Relaxed structures: P63/mmc MnTe(10-12) on R-3c Al2O3(0001)

2 cells of MnTe(10-12) on 4 of Al2O3(0001), with [1-210] along [10-10]; the film is strained by +0.0% and −2.0% in the plane and +1.0% along its normal. The learned potential PET-MAD placed the film on the substrate, for up to three pairs of terminations. DFT then relaxed up to 6 Å on each side of the interface, with the rest of the substrate held and the rest of the film rigid, and the same atoms of each slab alone.

The interface (64 Al, 40 Mn, 96 O and 40 Te atoms), relaxed in r2SCAN+rVV10:
240
Lattice="0 8.2256 0 -9.4981 0 0 0 0 56" pbc="T T F"
Al -4.748 2.742 7.18
Al 0.001 2.742 7.18
Al -7.123 6.855 7.18
Al -2.374 6.855 7.18
O -6.249 0.062 7.372
O -1.5 0.062 7.372
O -8.694 1.268 7.372
O -3.945 1.268 7.372
O -6.427 2.781 7.372
O -1.678 2.781 7.372
O -8.623 4.175 7.372
O -3.874 4.175 7.372
O -6.32 5.381 7.372
O -1.571 5.381 7.372
O -8.802 6.894 7.372
O -4.053 6.894 7.372
Al -7.123 1.37 8.255
Al -2.374 1.37 8.255
Al -4.749 5.483 8.255
Al 0 5.483 8.255
Al -4.749 0 8.518
Al 0 0 8.518
Al -7.123 4.112 8.518
Al -2.374 4.112 8.518
O -7.861 0.089 9.519
O -3.112 0.089 9.519
O -5.646 1.371 9.52
O -0.896 1.371 9.52
O -7.864 2.649 9.518
O -3.115 2.649 9.518
O -5.486 4.202 9.519
O -0.737 4.202 9.519
O -8.02 5.484 9.52
O -3.271 5.484 9.52
O -5.489 6.762 9.518
O -0.74 6.762 9.518
Al -4.749 2.741 10.394
Al 0 2.741 10.394
Al -7.123 6.854 10.394
Al -2.375 6.854 10.394
Al -7.124 1.371 10.851
Al -2.375 1.371 10.851
Al -4.749 5.484 10.851
Al 0 5.484 10.851
O -8.771 1.482 11.696
O -4.022 1.482 11.696
O -6.203 2.742 11.696
O -1.454 2.742 11.696
O -8.771 4.001 11.696
O -4.022 4.001 11.696
O -6.396 5.595 11.696
O -1.647 5.595 11.696
O -8.578 6.855 11.696
O -3.829 6.855 11.696
O -6.396 8.114 11.696
O -1.647 8.114 11.696
Al -4.749 0 12.534
Al 0 0 12.534
Al -7.124 4.113 12.534
Al -2.375 4.113 12.534
Al -4.749 2.742 13.017
Al 0 2.742 13.017
Al -7.124 6.855 13.017
Al -2.375 6.855 13.017
O -8.044 0 13.855
O -3.295 0 13.855
O -5.476 1.26 13.855
O -0.727 1.26 13.855
O -7.851 2.853 13.855
O -3.102 2.853 13.855
O -5.669 4.113 13.855
O -0.92 4.113 13.855
O -7.851 5.372 13.855
O -3.102 5.372 13.855
O -5.476 6.966 13.855
O -0.727 6.966 13.855
Al -7.124 1.371 14.693
Al -2.375 1.371 14.693
Al -4.749 5.484 14.693
Al 0 5.484 14.693
Al -4.749 0 15.176
Al 0 0 15.176
Al -7.124 4.113 15.176
Al -2.375 4.113 15.176
O -6.396 0.111 16.014
O -1.647 0.111 16.014
O -8.578 1.371 16.014
O -3.829 1.371 16.014
O -6.396 2.631 16.014
O -1.647 2.631 16.014
O -8.771 4.224 16.014
O -4.022 4.224 16.014
O -6.203 5.484 16.014
O -1.454 5.484 16.014
O -8.771 6.743 16.014
O -4.022 6.743 16.014
Al -4.749 2.742 16.852
Al 0 2.742 16.852
Al -7.124 6.855 16.852
Al -2.375 6.855 16.852
Al -7.124 1.371 17.334
Al -2.375 1.371 17.334
Al -4.749 5.484 17.334
Al 0 5.484 17.334
O -5.476 1.482 18.172
O -0.727 1.482 18.172
O -8.044 2.742 18.172
O -3.295 2.742 18.172
O -5.476 4.001 18.172
O -0.727 4.001 18.172
O -7.851 5.595 18.172
O -3.102 5.595 18.172
O -5.669 6.855 18.172
O -0.92 6.855 18.172
O -7.851 8.114 18.172
O -3.102 8.114 18.172
Al -4.741 0.002 19.011
Al -7.119 4.115 19.013
Al -2.38 4.114 19.011
Al -0.008 8.221 19.002
Al -4.744 2.749 19.499
Al -0.013 2.73 19.493
Al -7.104 6.85 19.49
Al -2.387 6.859 19.49
O -6.222 0.022 20.341
O -8.742 1.252 20.346
O -6.409 2.834 20.343
O -3.844 4.127 20.345
O -1.637 5.369 20.308
O -4.028 6.955 20.321
O -1.457 8.217 20.331
O -4.02 1.285 20.362
O -1.645 2.834 20.364
O -8.59 4.107 20.37
O -6.408 5.378 20.361
O -8.741 6.942 20.354
Al -7.117 1.37 21.235
Al -0.025 5.478 21.199
Al -2.379 1.361 21.359
Al -4.74 5.492 21.35
Al -4.741 0.007 21.606
Al -7.122 4.104 21.636
Al -2.4 4.122 21.615
Al -9.485 8.196 21.604
O -0.711 6.74 22.43
O -5.44 6.82 22.442
O -3.186 0.102 22.479
O -0.87 1.261 22.454
O -5.644 1.352 22.545
O -7.873 2.647 22.537
O -3.076 2.72 22.544
O -5.545 4.201 22.466
O -0.764 4.21 22.469
O -3.211 5.463 22.497
O -7.886 0.055 22.583
O -7.996 5.426 22.626
Al -0.093 2.677 22.97
Al -4.731 2.793 23.012
Al -2.385 6.901 22.977
Al -7.014 6.811 23.063
Mn -7.128 1.338 24.144
Mn -0.017 5.373 24.094
Te -1.314 7.337 25.438
Te -0.139 2.989 25.571
Te -5.574 3.009 25.697
Te -6.554 7.123 25.753
Mn -2.86 2.766 26.009
Mn -3.853 6.97 26.22
Te -3.194 4.892 27.936
Te -3.245 0.838 28.002
Mn -6.089 0.977 27.96
Mn -6.031 4.937 28.27
Mn -1.238 6.983 28.298
Mn -1.089 2.889 28.46
Te -8.776 0.816 28.716
Te -8.762 4.987 28.711
Te -5.774 7.028 30.219
Te -5.801 2.882 30.255
Mn -3.845 0.838 30.746
Mn -8.595 2.896 30.748
Mn -3.845 4.951 30.746
Mn -8.595 7.009 30.748
Te -1.902 2.894 31.157
Te -1.902 7.007 31.157
Te -8.354 0.84 32.777
Te -8.354 4.952 32.777
Mn -1.663 0.84 33.187
Mn -6.411 2.895 33.185
Mn -1.663 4.953 33.187
Mn -6.411 7.008 33.185
Te -4.468 0.838 33.596
Te -4.468 4.951 33.596
Te -1.421 2.896 35.216
Te -1.421 7.009 35.216
Mn -8.976 0.838 35.624
Mn -4.228 2.896 35.626
Mn -8.976 4.951 35.624
Mn -4.228 7.009 35.626
Te -7.033 2.894 36.035
Te -7.033 7.007 36.035
Te -3.987 0.84 37.655
Te -3.987 4.952 37.655
Mn -6.794 0.84 38.065
Mn -2.044 2.895 38.063
Mn -6.794 4.953 38.065
Mn -2.044 7.008 38.063
Te -0.101 0.838 38.473
Te -0.101 4.951 38.473
Te -6.553 2.896 40.094
Te -6.553 7.009 40.094
Mn -4.61 0.838 40.502
Mn -9.359 2.896 40.503
Mn -4.61 4.951 40.502
Mn -9.359 7.009 40.503
Te -2.667 2.894 40.912
Te -2.667 7.007 40.912
Te -9.118 0.84 42.533
Te -9.118 4.952 42.533
Mn -2.427 0.84 42.942
Mn -7.175 2.895 42.941
Mn -2.427 4.953 42.942
Mn -7.175 7.008 42.941
Te -5.232 0.838 43.351
Te -5.232 4.951 43.351
Te -2.171 2.896 45.05
Te -2.171 7.009 45.05
Mn -0.307 0.841 45.633
Mn -4.924 2.901 45.595
Mn -0.307 4.954 45.633
Mn -4.924 7.014 45.595
Te -7.745 2.894 45.875
Te -7.745 7.007 45.875
Mn -7.444 0.837 47.779
Te -4.645 0.84 47.815
Mn -7.444 4.95 47.779
Te -4.645 4.953 47.815
Mn -2.436 2.898 47.935
Mn -2.436 7.011 47.935
Te -0.634 0.839 48.608
Te -0.634 4.952 48.608

The strained slab of P63/mmc MnTe(10-12) alone (40 Mn and 40 Te atoms), relaxed in r2SCAN+rVV10:
80
Lattice="0 8.2256 0 -9.4981 0 0 0 0 38.4" pbc="T T F"
Te -0.78 2.893 7.654
Te -0.78 7.006 7.655
Mn -8.428 0.836 8.302
Mn -8.427 4.949 8.302
Te -6.259 2.893 8.352
Te -6.259 7.006 8.352
Mn -3.438 2.893 8.459
Mn -3.438 7.005 8.459
Te -3.195 0.836 10.28
Te -3.195 4.949 10.28
Mn -6.042 0.839 10.473
Mn -1.145 2.892 10.473
Mn -6.042 4.952 10.475
Mn -1.145 7.005 10.475
Te -8.79 0.836 11.092
Te -8.791 4.949 11.092
Te -5.742 2.892 12.638
Te -5.742 7.005 12.638
Mn -3.783 0.835 13.129
Mn -8.533 2.892 13.131
Mn -3.783 4.947 13.129
Mn -8.533 7.005 13.131
Te -1.84 2.891 13.54
Te -1.84 7.003 13.54
Te -8.292 0.836 15.16
Te -8.292 4.949 15.16
Mn -1.601 0.836 15.57
Mn -6.349 2.891 15.568
Mn -1.601 4.949 15.57
Mn -6.349 7.004 15.568
Te -4.406 0.834 15.978
Te -4.406 4.947 15.978
Te -1.359 2.892 17.599
Te -1.359 7.005 17.599
Mn -8.915 0.835 18.007
Mn -4.166 2.892 18.008
Mn -8.915 4.947 18.007
Mn -4.166 7.005 18.008
Te -6.972 2.891 18.417
Te -6.972 7.003 18.417
Te -3.925 0.836 20.038
Te -3.925 4.949 20.038
Mn -6.732 0.836 20.447
Mn -1.982 2.891 20.446
Mn -6.732 4.949 20.447
Mn -1.982 7.004 20.446
Te -0.039 0.834 20.856
Te -0.039 4.947 20.856
Te -6.491 2.892 22.476
Te -6.491 7.005 22.476
Mn -4.548 0.835 22.884
Mn -9.297 2.892 22.886
Mn -4.548 4.947 22.884
Mn -9.297 7.005 22.886
Te -2.605 2.891 23.295
Te -2.605 7.003 23.295
Te -9.056 0.836 24.915
Te -9.056 4.949 24.915
Mn -2.365 0.836 25.325
Mn -7.113 2.891 25.323
Mn -2.365 4.949 25.325
Mn -7.113 7.004 25.323
Te -5.17 0.834 25.734
Te -5.17 4.947 25.734
Te -2.109 2.892 27.433
Te -2.109 7.005 27.433
Mn -0.245 0.837 28.016
Mn -4.862 2.898 27.978
Mn -0.245 4.95 28.016
Mn -4.862 7.01 27.978
Te -7.683 2.891 28.258
Te -7.683 7.003 28.258
Mn -7.383 0.833 30.161
Te -4.583 0.836 30.197
Mn -7.383 4.946 30.161
Te -4.583 4.949 30.197
Mn -2.374 2.894 30.318
Mn -2.374 7.007 30.318
Te -0.572 0.836 30.99
Te -0.572 4.948 30.99
